Relaxed structures: I41/amd Sn(100) on I4/mmm Sr2TiO4(001)

5 cells of Sn(100) on 6 of Sr2TiO4(001), with [01-2] along [2-10]; the film is strained by +1.1% and −3.8% in the plane and +1.6% along its normal. The learned potential PET-MAD placed the film on the substrate, for up to three pairs of terminations. DFT then relaxed up to 6 Å on each side of the interface, with the rest of the substrate held and the rest of the film rigid, and the same atoms of each slab alone.

The interface (O72Sn40Sr36Ti18), relaxed in r2SCAN+rVV10:
166
Lattice="3.8813 7.7626 0 -7.7626 7.7626 0 0 0 43.2" pbc="T T F"
O -0.007 3.88 7.329
O -3.888 7.762 7.329
O -0.007 7.762 7.329
O 3.875 7.762 7.329
O -3.888 11.643 7.329
O -0.007 11.643 7.329
Sr -1.936 1.946 7.495
Sr -5.817 5.828 7.495
Sr -1.936 5.828 7.495
Sr 1.946 5.828 7.495
Sr -5.817 9.709 7.495
Sr -1.936 9.709 7.495
Ti 0.002 0.004 9.269
O -0.003 1.942 9.281
Ti -3.879 3.885 9.269
O -1.944 3.882 9.283
Ti 0.002 3.885 9.269
O 1.937 3.883 9.283
O -3.884 5.823 9.281
O -0.003 5.823 9.281
O -5.825 7.764 9.283
Ti -3.879 7.767 9.269
O -1.944 7.764 9.283
Ti 0.002 7.767 9.269
O 1.937 7.764 9.283
O -3.884 9.704 9.281
O -0.003 9.704 9.281
Ti -3.879 11.648 9.269
O -1.944 11.645 9.283
O -3.884 13.585 9.281
Sr -1.939 1.944 11.127
Sr -5.82 5.825 11.127
Sr -1.939 5.825 11.127
Sr 1.942 5.825 11.127
Sr -5.82 9.706 11.127
Sr -1.939 9.706 11.127
O -0.005 3.882 11.282
O -3.886 7.763 11.282
O -0.005 7.763 11.282
O 3.876 7.764 11.282
O -3.886 11.645 11.282
O -0.005 11.645 11.282
O -1.941 1.941 13.595
O -5.822 5.822 13.595
O -1.941 5.822 13.595
O 1.941 5.822 13.595
O -5.822 9.703 13.595
O -1.941 9.703 13.595
Sr 0 0 13.754
Sr -3.881 3.881 13.754
Sr 0 3.881 13.754
Sr -3.881 7.763 13.754
Sr 0 7.763 13.754
Sr -3.881 11.644 13.754
Ti -1.941 1.941 15.585
O 0 1.941 15.585
O -1.941 3.881 15.585
O 1.941 3.881 15.585
Ti -5.822 5.822 15.585
O -3.881 5.822 15.585
Ti -1.941 5.822 15.585
O 0 5.822 15.585
Ti 1.941 5.822 15.585
O -5.822 7.763 15.585
O -1.941 7.763 15.585
O 1.941 7.763 15.585
Ti -5.822 9.703 15.585
O -3.881 9.703 15.585
Ti -1.941 9.703 15.585
O 0 9.703 15.585
O -1.941 11.644 15.585
O -3.881 13.585 15.585
Sr 0 0 17.415
Sr -3.881 3.881 17.415
Sr 0 3.881 17.415
Sr -3.881 7.763 17.415
Sr 0 7.763 17.415
Sr -3.881 11.644 17.415
O -1.941 1.941 17.574
O -5.822 5.822 17.574
O -1.941 5.822 17.574
O 1.941 5.822 17.574
O -5.822 9.703 17.574
O -1.941 9.703 17.574
O -3.88 3.921 19.855
O 0.049 3.887 19.906
O -0.031 7.719 19.85
O -7.708 7.758 19.855
O -3.877 7.793 19.911
O -3.919 11.598 19.916
Sr -5.814 5.821 20.048
Sr -1.934 5.825 20.044
Sr 1.94 5.866 20.039
Sr -5.844 9.668 20.044
Sr -1.886 9.702 20.04
Sr 1.92 9.682 20.041
Ti 0.007 3.879 21.815
Ti -3.868 7.762 21.826
O 1.948 7.758 21.805
O 0.007 9.704 21.808
Ti -3.882 11.636 21.827
O 0.008 1.952 21.876
Ti -3.869 3.884 21.904
O -1.911 3.882 21.87
O -3.87 5.846 21.894
O 0.009 5.797 21.913
O -5.794 7.757 21.905
O -1.95 7.763 21.898
Ti 0.007 7.763 21.904
Ti 3.877 7.756 21.904
O -1.957 11.643 21.87
O -3.883 13.558 21.868
O -3.877 9.698 21.958
O -5.819 11.633 21.964
Sr -1.929 5.809 23.748
Sr 1.946 5.864 23.726
Sr -5.85 9.658 23.707
Sr -1.882 9.715 23.706
Sr 1.933 9.701 23.727
Sr -1.944 13.579 23.724
O 3.857 7.749 23.758
O 0.048 7.802 23.76
O 0.006 11.618 23.755
O -0.035 3.844 24.002
O -3.858 7.74 24.005
O -3.839 11.675 23.974
Sn 0.22 3.852 26.222
Sn -3.727 7.924 26.218
Sn -4.085 11.428 26.158
Sn -0.352 7.094 26.889
Sn -6.697 8.59 26.935
Sn -2.752 4.865 27.008
Sn 2.716 6.52 27.013
Sn -1.165 10.137 27.016
Sn 1.851 9.542 27.087
Sn -1.847 13.303 27.067
Sn 0.387 4.094 29.84
Sn -4.233 10.951 29.843
Sn -2.709 4.702 29.931
Sn 2.736 6.224 29.9
Sn -0.385 7.204 29.883
Sn -3.46 7.86 29.853
Sn -6.562 8.828 29.86
Sn 1.998 9.384 29.949
Sn -1.177 10.319 29.916
Sn -1.941 13.442 29.932
Sn 0.422 3.853 32.907
Sn -2.732 4.994 32.906
Sn 2.702 6.546 32.906
Sn -0.354 6.958 32.907
Sn -3.508 8.098 32.906
Sn -6.564 8.511 32.907
Sn 1.926 9.651 32.906
Sn -1.13 10.063 32.907
Sn -4.284 11.204 32.906
Sn -1.907 13.168 32.907
Sn 0.383 4.18 35.874
Sn -2.686 4.675 35.873
Sn 2.748 6.228 35.873
Sn -0.393 7.285 35.874
Sn -3.462 7.78 35.873
Sn -6.603 8.838 35.874
Sn 1.972 9.333 35.873
Sn -1.169 10.39 35.874
Sn -4.239 10.885 35.873
Sn -1.945 13.495 35.874

The strained slab of I41/amd Sn(100) alone (Sn40), relaxed in r2SCAN+rVV10:
40
Lattice="3.8813 7.7626 0 -7.7626 7.7626 0 0 0 22.4" pbc="T T F"
Sn 0.43 4.11 6.703
Sn -2.662 4.709 6.704
Sn 2.772 6.261 6.705
Sn -0.347 7.215 6.703
Sn -3.438 7.814 6.705
Sn -6.557 8.768 6.703
Sn 1.996 9.366 6.705
Sn -1.123 10.321 6.703
Sn -4.215 10.919 6.705
Sn -1.899 13.426 6.703
Sn 0.435 3.985 9.679
Sn -2.667 4.835 9.68
Sn 2.766 6.388 9.68
Sn -0.341 7.09 9.679
Sn -3.443 7.94 9.68
Sn -6.551 8.642 9.679
Sn 1.99 9.493 9.68
Sn -1.117 10.195 9.679
Sn -4.22 11.045 9.681
Sn -1.893 13.3 9.679
Sn 0.461 3.837 12.689
Sn -2.693 4.978 12.688
Sn 2.74 6.53 12.688
Sn -0.316 6.942 12.689
Sn -3.47 8.082 12.688
Sn -6.526 8.495 12.689
Sn 1.964 9.635 12.688
Sn -1.092 10.047 12.689
Sn -4.246 11.188 12.688
Sn -1.868 13.152 12.689
Sn 0.422 4.164 15.656
Sn -2.648 4.659 15.655
Sn 2.786 6.212 15.655
Sn -0.355 7.269 15.656
Sn -3.424 7.764 15.655
Sn -6.565 8.822 15.656
Sn 2.01 9.317 15.655
Sn -1.131 10.374 15.656
Sn -4.2 10.869 15.655
Sn -1.907 13.479 15.656
